Relaxed structures: amorphous Ge32Te28Se22S18

A learned potential made each cell by melting and quenching, and DFT then relaxed it at 0 K.

A cell of the glass, with its volume free (32 Ge, 18 S, 22 Se and 28 Te atoms), relaxed in r2SCAN+rVV10:
100
Lattice="14.5095 0 0 0 14.5095 0 0 0 14.5095" pbc="T T T"
Ge 13.514 7.526 0.016
Te 3.632 9.782 0.012
Te 10.906 1.12 0.169
Te 11.547 3.823 0.477
Se 10.936 11.837 0.498
Te 7.131 6.8 0.59
S 11.386 8.31 0.668
Te 4.029 3.723 0.92
S 3.016 14.198 1.007
Ge 7.46 13.256 1.087
Se 0.024 11.708 1.287
Te 7.93 2.642 1.713
S 5.603 12.215 1.867
S 0.206 4.517 2.026
S 8.196 9.654 2.172
Ge 1.433 13.325 2.323
Ge 9.866 11.147 2.494
Ge 11.645 14.392 2.714
Ge 12.005 8.287 2.784
Ge 5.877 3.741 2.944
Ge 2.295 4.391 2.862
Te 14.363 0.809 3.086
Se 14.386 8.203 3.101
Te 6.608 6.251 3.197
Ge 6.478 10.676 3.208
Te 8.831 13.413 3.348
Ge 13.814 5.935 3.543
S 11.593 6.152 3.501
Se 4.541 9.39 3.68
S 2.859 6.371 3.761
Se 11.283 10.118 4.12
Te 11.347 2.258 4.171
S 2.6 2.669 4.166
Ge 8.678 2.987 4.4
Te 5.553 0.417 4.471
Te 2.64 12.776 4.582
Ge 4.794 2.883 5.133
Se 7.062 11.262 5.448
Te 0.215 11.927 5.582
Ge 14.072 14.436 5.583
Se 14.285 5.045 5.684
Ge 1.885 6.11 5.747
Ge 5.144 9.892 5.938
Te 11.44 14.462 5.902
Te 7.627 1.162 6.114
Se 8.782 5.421 6.086
Ge 8.134 7.883 6.154
S 1.61 8.204 6.459
Se 5.577 7.708 6.844
S 3.246 4.94 7.023
Se 12.269 7.96 7.045
Te 1 1.451 7.196
Te 3.52 11.324 7.427
Te 11.014 11.926 7.768
Ge 14.459 7.908 7.922
S 8.766 8.744 8.243
Ge 8.927 4.735 8.298
S 9.542 2.582 8.503
Ge 12.159 9.764 8.623
Ge 2.539 5.495 9.068
Se 0.119 5.768 9.13
S 14.386 9.792 9.118
Se 6.711 4.992 9.166
Te 7.595 11.78 9.198
Te 1.585 14.196 9.188
Ge 5.666 7.944 9.393
Te 13.301 13.265 9.419
Se 10.651 5.657 9.601
Te 5.041 10.776 9.677
Se 6.151 1.357 9.844
Se 3.184 7.61 9.859
S 3.233 3.648 10.029
Ge 9.601 7.718 10.022
Ge 8.343 2.076 10.361
Ge 7.112 13.85 10.721
Se 11.185 9.286 10.795
Te 12.385 2.48 11.037
S 9.181 0.161 11.138
Ge 1.499 2.511 11.127
Ge 7.293 5.38 11.441
Ge 0.596 6.81 11.698
S 8.198 7.421 11.782
Te 12.6 12.745 12.024
S 5.149 5.403 12.094
Se 8.612 3.583 12.206
Se 12.534 6.478 12.279
Se 1.889 12.478 12.338
Se 3.394 1.421 12.357
Te 5.778 12.882 12.711
Ge 12.786 0.648 12.849
Ge 13.058 4.216 12.869
Se 0.941 4.496 12.931
Se 14.21 9.453 12.946
Ge 1.996 0.002 13.546
Te 8.567 11.926 13.645
Ge 1.3 10.835 13.982
S 0.091 1.087 14.122
Ge 4.865 5.969 14.235
Te 6.481 0.833 14.436
Te 2.587 7.226 14.491

A cell of the glass, with its volume free (32 Ge, 18 S, 22 Se and 28 Te atoms), relaxed in r2SCAN+rVV10:
100
Lattice="14.5219 0 0 0 14.5219 0 0 0 14.5219" pbc="T T T"
Se 7.512 1.421 0.095
Ge 1.733 1.485 0.126
Te 13.459 6.898 0.418
Ge 14.269 9.446 0.611
S 7.823 8.547 0.703
Te 12.456 3.36 0.895
Ge 5.732 9.337 0.988
Te 8.835 5.301 1.109
Te 8.543 12.39 1.18
S 4.576 7.45 1.439
Ge 8.688 2.728 1.633
S 2.434 12.878 1.697
Ge 4.739 12.818 1.826
Ge 2.54 8.287 1.861
Se 11.089 9.056 2.15
Ge 8.87 9.956 2.089
Te 10.952 1.536 2.342
Te 0.952 6.277 2.279
Se 2.051 1.904 2.443
Se 5.925 0.044 3.064
Te 14.128 9.987 3.153
Te 5.365 10.673 3.2
Ge 1.621 14.244 3.253
Se 2.152 9.853 3.633
Se 13.797 14.076 3.783
Te 6.63 5.537 3.99
Te 9.735 13.541 4.015
Te 3.404 4.686 4.069
Te 7.708 2.98 4.226
Se 8.267 9.301 4.328
Se 13.281 3.86 4.362
Ge 10.442 8.309 4.352
S 10.482 6.059 4.53
Ge 7.119 13.002 4.744
Ge 4.88 1.394 4.944
Ge 1.023 3.895 5.041
Se 2.753 14.195 5.355
Se 4.848 8.223 5.559
Ge 12.272 5.526 5.807
Ge 1.616 1.707 6.135
Te 13.775 7.578 6.243
Ge 13.387 14.094 6.156
Te 11.664 9.356 6.333
Ge 6.312 6.569 6.412
Te 10.848 0.031 6.461
Ge 3.41 4.46 6.681
Te 6.649 0.309 6.875
S 1.238 5.009 7.032
S 4.474 11.711 6.967
Se 14.176 12.054 7.137
S 8.231 7.317 7.286
S 14.389 1.177 7.392
S 3.377 2.308 7.418
S 2.007 9.291 7.379
Ge 4.236 9.54 7.453
Te 8.409 11.277 7.804
Te 11.638 4.1 7.934
Se 5.233 5.149 8.002
Ge 6.158 12.577 8.192
Ge 7.585 8.963 8.718
Se 5.314 8.85 9.439
Ge 13.611 12.563 9.401
Te 11.111 6.254 9.521
Ge 1.479 9.034 9.546
Te 9.087 0.121 9.615
S 13.773 9.153 9.685
S 12.929 0.152 9.83
Te 2.504 6.735 10.016
Se 7.321 5.107 10.229
S 11.721 11.586 10.202
S 5.501 12.72 10.288
Se 8.901 8.798 10.683
Te 9.811 2.489 10.773
Se 2.527 2.917 10.75
Ge 13.092 7.39 10.928
Se 2.564 10.604 10.922
Ge 11.201 13.682 10.874
Te 1.137 12.745 10.955
Se 6.058 1.675 11.065
Ge 5.111 5.562 11.482
Se 13.215 3.068 11.575
Ge 7.068 13.86 11.612
Ge 8.038 6.766 11.704
Ge 0.854 3.815 12.157
Te 0.865 6.554 12.306
Ge 4.192 2.337 12.428
Ge 7.619 3.119 12.612
S 6.151 7.27 12.712
Te 11.579 8.484 12.831
Te 9.98 5.455 13.093
Te 13.011 10.776 13.303
Te 11.031 14.299 13.414
Ge 12.852 1.663 13.531
Se 5.322 10.581 13.536
Se 5.03 4.156 13.618
S 3.556 0.597 13.673
S 0.024 0.228 14.017
Ge 6.155 12.753 14.218
S 1.446 3.669 14.282
Se 1.99 9.468 14.408

A cell of the glass, with its volume free (32 Ge, 18 S, 22 Se and 28 Te atoms), relaxed in r2SCAN+rVV10:
100
Lattice="14.6724 0 0 0 14.6724 0 0 0 14.6724" pbc="T T T"
Te 2.074 13.319 0.108
Ge 12.241 0.652 0.231
Ge 4.521 11.731 0.157
Te 9.688 0.296 0.384
Se 7.645 3.835 0.424
Ge 13.107 11.831 0.533
Ge 5.817 2.329 0.784
Te 12.745 3.101 0.894
Se 6.761 7.973 0.96
Te 4.232 4.269 1.291
Ge 2.098 8.721 1.294
Ge 10.049 9.607 1.351
S 10.198 5.926 1.66
Se 13.141 13.813 1.837
Te 8.521 11.668 1.953
Ge 8.831 7.659 2.144
Te 12.495 9.815 2.08
S 6.194 0.824 2.378
S 0.909 2.269 2.364
Se 5.005 11.242 2.547
S 3.145 7.177 2.6
Te 13.89 6.047 2.674
S 1.189 10.091 2.799
Te 1.915 13.802 2.82
Ge 3.025 2.731 2.995
Ge 2.895 11.474 3.448
Ge 9.973 5.435 3.848
Ge 1.52 6.319 3.868
Te 9.985 12.782 3.955
Ge 4.579 0.89 4.054
Te 8.817 3.039 4.148
Se 8.349 7.132 4.395
Te 12.118 1.268 4.495
Ge 0.107 2.958 4.525
Se 2.5 4.36 4.816
Te 12.325 5.499 5.047
Te 13.455 11.943 5.149
Te 5.825 2.915 5.598
Te 1.392 0.709 5.695
Ge 3.743 8.74 5.651
Te 6.661 10.897 5.685
Se 1.239 7.79 5.799
Se 3.101 11.13 5.765
Ge 13.639 14.408 5.929
Ge 9.194 11.398 6.022
Te 10.242 2.335 6.39
S 10.632 9.724 6.43
Te 0.07 11.026 7.376
Te 3.822 2.882 7.638
Te 14.497 4.3 7.641
S 9.424 12.98 7.612
Ge 1.439 6.226 7.724
Ge 6.437 9.746 7.997
Se 11.188 6.75 8.101
S 13.227 14.62 8.124
Te 4.025 5.945 8.2
S 7.751 7.953 8.216
Te 7.756 3.572 8.271
Ge 9.869 8.707 8.27
S 2.817 13.734 8.319
Ge 1.561 1.006 8.43
Te 3.963 8.894 8.437
Ge 13.136 12.417 8.773
S 0.649 7.717 9.203
Ge 10.744 12.093 9.175
Ge 5.694 2.4 9.448
S 6.826 11.438 9.419
Se 6.141 0.086 9.805
S 11.37 3.664 9.946
Se 10.235 10.009 10.21
Ge 3.927 13.975 10.22
Ge 11.23 5.876 10.319
Ge 9.17 3.702 10.478
Te 0.736 3.842 10.797
Se 10.446 13.773 10.831
Se 14.154 12.252 10.895
Ge 0.274 6.406 11.006
S 5.133 3.662 11.195
S 2.651 0.8 11.312
Se 9.129 5.89 11.446
Ge 6.053 10.79 11.418
Te 3.606 11.726 11.539
Se 8.495 1.917 11.831
Se 12.74 6.94 11.789
Se 6.302 8.458 11.856
Ge 12.38 13.258 12.099
Ge 3.848 2.323 12.465
Se 1.672 7.58 12.515
S 13.298 0.419 12.942
Te 7.538 11.721 13.317
Te 1.91 3.734 13.406
Se 11.302 3.823 13.61
S 11.528 11.886 13.644
Ge 7.643 9.109 13.727
S 5.07 0.99 13.795
Se 9.99 8.736 13.762
Ge 9.306 2.587 13.966
Se 0.53 11.36 14.158
Se 3.646 9.427 14.353
Te 0.155 7.53 14.626

A cell of the glass, with its volume free (32 Ge, 18 S, 22 Se and 28 Te atoms), relaxed in r2SCAN+rVV10:
100
Lattice="14.6234 0 0 0 14.6234 0 0 0 14.6234" pbc="T T T"
Ge 7.708 12.946 0.12
S 5.982 11.19 0.596
Ge 7.605 4.214 0.853
Ge 12.404 10.719 0.877
Se 6.619 0.351 1.127
Ge 11.18 2.219 1.134
Se 2.8 8.227 1.091
Se 8.051 6.514 1.237
Te 2.509 14.107 1.194
S 11.575 14.614 1.226
Se 13.1 3.638 1.283
Ge 3.532 11.455 1.407
Ge 0.598 8.921 1.567
Se 10.932 9.056 1.76
Te 3.127 3.262 2.337
S 14.236 7.087 2.421
Te 13.406 12.406 2.601
Te 8.72 12.679 2.671
Ge 6.622 11.226 2.753
S 5.042 6.527 2.86
S 7.201 3.51 2.966
Ge 3.978 0.763 3.14
S 10.351 2.58 3.187
Te 0.943 10.82 3.335
Ge 12.047 4.059 3.37
Ge 5.175 4.376 3.389
Ge 12.384 7.931 3.359
Se 7.67 9.26 3.634
Se 10.917 6.112 3.868
Te 4.412 11.714 3.97
Ge 6.141 7.696 4.454
Se 2.036 1.337 4.638
Se 13.566 3.375 5.039
Te 6.713 0.777 5.22
Te 11.218 14.609 5.301
Te 13.012 9.399 5.419
Te 0.793 13.999 5.737
S 7.486 6.496 5.81
Te 4.573 4.021 6.001
Se 4.413 8.133 6.066
Ge 8.844 14.449 6.328
Se 8.292 12.144 6.425
Se 9.809 3.943 6.461
Te 10.7 8.919 6.823
Ge 12.162 3.931 6.881
Ge 5.595 6.269 6.983
Ge 6.717 2.571 7.184
Te 2.682 12.669 7.326
Se 1.171 3.616 7.356
Te 1.569 10.229 7.43
Te 12.207 13.051 7.354
Ge 10.206 11.381 7.59
Se 12.717 6.071 7.763
Se 6.658 9.589 8.271
Ge 9.939 2.542 8.379
S 8.852 0.587 8.469
S 12.159 2.403 8.537
Te 4.543 1.358 8.607
Ge 0.165 5.354 8.628
Se 1.717 7.131 8.824
S 5.978 12.962 9.034
S 5.738 6.103 9.21
S 9.259 7.25 9.339
Te 14.381 11.001 9.522
Te 0.534 0.381 9.577
Ge 1.414 2.79 9.582
Ge 7.118 7.818 9.768
Ge 7.14 11.243 9.896
Se 8.731 3.402 10.21
Te 9.693 11.51 10.184
Te 13.101 8.753 10.409
Te 3.82 3.226 10.469
S 0.039 4.235 10.593
Ge 5.243 14.355 10.621
Ge 9.593 5.546 10.74
Ge 0.918 7.937 10.959
Te 2.345 10.008 11.628
Te 11.961 5.364 11.716
S 6.002 10.857 11.783
S 3.454 13.697 11.842
Se 6.941 0.632 11.941
Ge 14.521 0.614 12.062
Ge 6.687 8.748 12.082
Se 12.112 0.946 12.286
S 8.081 5.763 12.365
Se 1.571 6.37 12.651
S 8.544 9.17 13.249
Te 0.041 12.935 13.223
Te 1.381 2.346 13.335
Ge 3.005 8.146 13.32
Se 5.278 7.45 13.49
Ge 3.345 0.562 13.575
Ge 9.108 7.088 13.837
Se 11.063 11.728 13.805
Ge 5.67 1.359 13.871
Te 5.535 3.934 13.889
Te 11.67 7.104 13.888
Ge 12.297 13.8 13.868
Te 9.428 2.947 14.03
S 14.131 9.719 14.42

A cell of the glass, with its volume free (32 Ge, 18 S, 22 Se and 28 Te atoms), relaxed in r2SCAN+rVV10:
100
Lattice="14.514 0 0 0 14.514 0 0 0 14.514" pbc="T T T"
Ge 6.515 10.326 0.2
Se 4.353 1.19 0.671
Ge 10.871 4.138 1.071
Te 13.393 11.177 1.3
Ge 4.84 13.472 1.287
Ge 3.113 10.483 1.424
Te 8.958 13.157 1.385
Te 8.839 10.447 1.474
Se 5.205 9.591 2.009
S 2.947 12.603 2.132
Te 11.02 6.473 2.23
Ge 0.954 1.081 2.3
Se 10.524 2.343 2.598
S 1.92 9.091 2.685
S 4.097 4.207 2.752
Ge 4.408 2.014 2.923
Te 14.453 3.627 2.885
S 13.583 14.413 3.011
Te 6.669 13.398 3.235
Ge 0.208 10.345 3.349
Se 7.354 4.72 3.462
Te 6.939 1.701 3.641
Ge 12.209 3.017 4.137
Se 2.729 0.903 4.178
Se 1.273 6.335 4.287
S 13.454 8.956 4.572
Te 11.385 11.569 4.724
S 0.924 11.963 4.696
Ge 5.266 4.624 4.833
S 4.856 7.232 4.751
Se 8.436 8.07 4.818
Ge 12.628 0.673 4.859
Ge 1.721 3.925 4.998
Ge 8.714 5.672 5.185
S 5.757 10.596 5.176
Te 10.299 14.063 5.164
Te 11.292 5.06 5.55
Ge 2.799 7.218 5.756
Ge 6.368 8.566 5.887
Ge 13.6 12.175 5.975
S 2.332 9.292 6.401
Ge 0.113 9.018 6.514
Se 4.936 13.842 6.585
S 0.018 3.703 6.784
Se 13.804 14.384 6.806
Ge 6.061 11.828 7.02
S 9.328 1.962 7.12
S 8.273 12.289 7.224
Se 7.612 5.382 7.28
S 2.998 5.84 7.52
S 13.804 10.723 7.693
Se 4.885 2.711 7.834
Ge 0.835 5.402 7.872
Se 13.865 7.272 7.898
S 6.203 8.336 8.099
Ge 9.169 3.872 8.241
Ge 5.942 0.609 8.374
S 9.865 9.241 8.601
Se 11.175 4.992 8.755
Ge 8.472 0.648 8.875
Ge 5.598 10.37 8.905
Te 2.101 12.261 9.007
Ge 9.021 11.247 9.084
Se 1.713 1.42 9.206
Te 10.989 12.84 9.732
Ge 5.479 3.611 9.93
Se 5.034 5.926 10.257
Te 3.439 10.286 10.312
Ge 2.948 14.275 10.396
S 5.191 14.44 10.43
Te 7.999 3.02 10.47
Se 12.653 1.86 10.647
Te 0.821 5.017 10.593
Se 7.158 11.089 10.553
Ge 10.173 8.465 10.696
Ge 0.373 2.337 10.948
Te 12.545 7.529 11.095
Ge 11.037 5.322 11.157
Se 8.92 6.564 11.314
Ge 3.359 4.952 11.63
S 4.21 2.878 11.654
Te 13.921 10.733 11.764
Ge 11.503 11.592 11.999
Te 9.316 0.105 12.167
Ge 11.183 3.025 12.352
Se 9.766 10.061 12.452
Te 6.34 8.491 12.821
Te 1.989 13.931 12.803
Te 1.319 2.019 13.358
Se 2.461 10.225 13.676
Se 5.632 12.38 13.831
Te 11.334 13.496 13.802
Te 2.977 6.135 13.903
Te 8.682 4.097 14.141
Ge 0.143 9.686 14.08
Te 7.945 1.421 14.197
Se 12.736 3.575 14.196
Te 11.566 7.488 14.196
Te 5.677 6.339 14.385
Te 14.278 7.098 14.415

A cell of the glass, with its volume free (32 Ge, 18 S, 22 Se and 28 Te atoms), relaxed in r2SCAN+rVV10:
100
Lattice="14.6724 0 0 0 14.6724 0 0 0 14.6724" pbc="T T T"
Te 11.232 4.811 0.011
Te 2.347 7.547 0.106
Se 9.988 11.175 0.396
Te 3.896 11.935 0.451
Ge 11.463 7.351 0.569
Te 8.52 5.377 0.661
Ge 10.971 13.275 0.807
Ge 14.175 2.255 0.914
Se 13.668 8.026 1.203
Se 13.208 12.666 1.342
Se 3.212 2.712 1.748
Ge 6.991 14.406 1.802
Se 9.984 8.034 2.242
Te 9.564 0.109 2.428
S 12.53 1.533 2.39
Se 6.799 2.067 2.374
Te 5.657 6.665 2.376
S 7.009 10.429 2.526
Te 4.744 13.369 2.645
Ge 1.159 2.069 2.708
S 3.299 9.656 2.906
Ge 13.59 14.309 2.977
Ge 11.657 9.713 3.177
S 1.105 14.538 3.258
Ge 13.771 7.065 3.382
Ge 5.451 9.049 3.359
Ge 4.725 2.253 3.504
S 12.877 4.971 3.513
S 1.293 6.689 3.711
Ge 2.135 8.601 4.524
S 4.874 4.153 4.713
Ge 7.555 10.84 4.692
Se 12.885 12.81 4.695
S 1.07 2.989 4.791
S 12.738 8.32 4.808
Se 3.932 0.589 5.019
Te 9.121 4.181 4.988
Ge 9.751 13.075 5.098
Ge 13.967 4.226 5.292
Te 9.51 6.937 5.402
Te 9.986 10.19 5.423
Se 0.729 10.271 5.443
S 7.395 12.933 5.396
Se 5.951 9.4 5.666
Ge 6.774 3.985 5.974
Se 3.228 7.897 6.529
S 12.537 3.133 6.731
S 6.827 1.918 6.823
S 0.009 5.713 6.851
Ge 12.594 13.595 6.922
Ge 4.618 1.667 7.043
Se 10.442 14.404 7.21
Te 0.219 0.329 7.355
Te 3.168 3.846 7.416
Ge 1.801 9.569 7.424
Te 6.102 5.79 7.701
Ge 8.465 6.804 7.769
Ge 13.321 4.595 8.231
Se 2.888 11.493 8.331
Te 13.262 11.466 8.313
Se 4.054 0.054 8.664
Ge 0.88 12.693 8.694
Te 7.875 9.119 8.804
S 9.481 3.2 9.059
Te 0.227 8.461 9.221
Te 10.493 9.955 9.34
Ge 9.472 5.395 9.573
Te 12.014 6.08 9.917
Ge 14.474 0.747 9.973
S 5.897 3.109 10.138
Te 2.701 3.905 10.113
Te 4.478 8.294 10.098
Se 7.573 0.053 10.161
Ge 5.368 0.947 10.434
Te 14.634 3.372 10.438
Ge 8.004 2.364 10.497
S 12.416 0.198 10.623
Se 1.293 13.761 10.824
Te 9.789 11.956 11.029
Ge 2.048 8.444 11.08
S 8.196 6.133 11.261
Se 5.868 11.965 11.449
Ge 4.79 9.945 12.088
Te 2.282 10.65 12.459
Se 1.539 6.618 12.565
Te 4.15 0.826 12.699
Se 13.313 11.644 12.727
Ge 12.928 14.014 12.692
Se 8.534 2.619 12.762
Te 11.199 8.237 12.773
Ge 7.678 4.797 13.025
Ge 11.081 10.803 12.981
Te 5.063 4.912 13.242
Ge 5.283 13.264 13.378
S 10.975 14.565 13.622
Te 0.354 0.456 13.775
Se 6.204 9 13.763
Se 7.41 13.833 14.225
Te 14.335 4.506 14.504
Ge 4.916 7.14 14.574
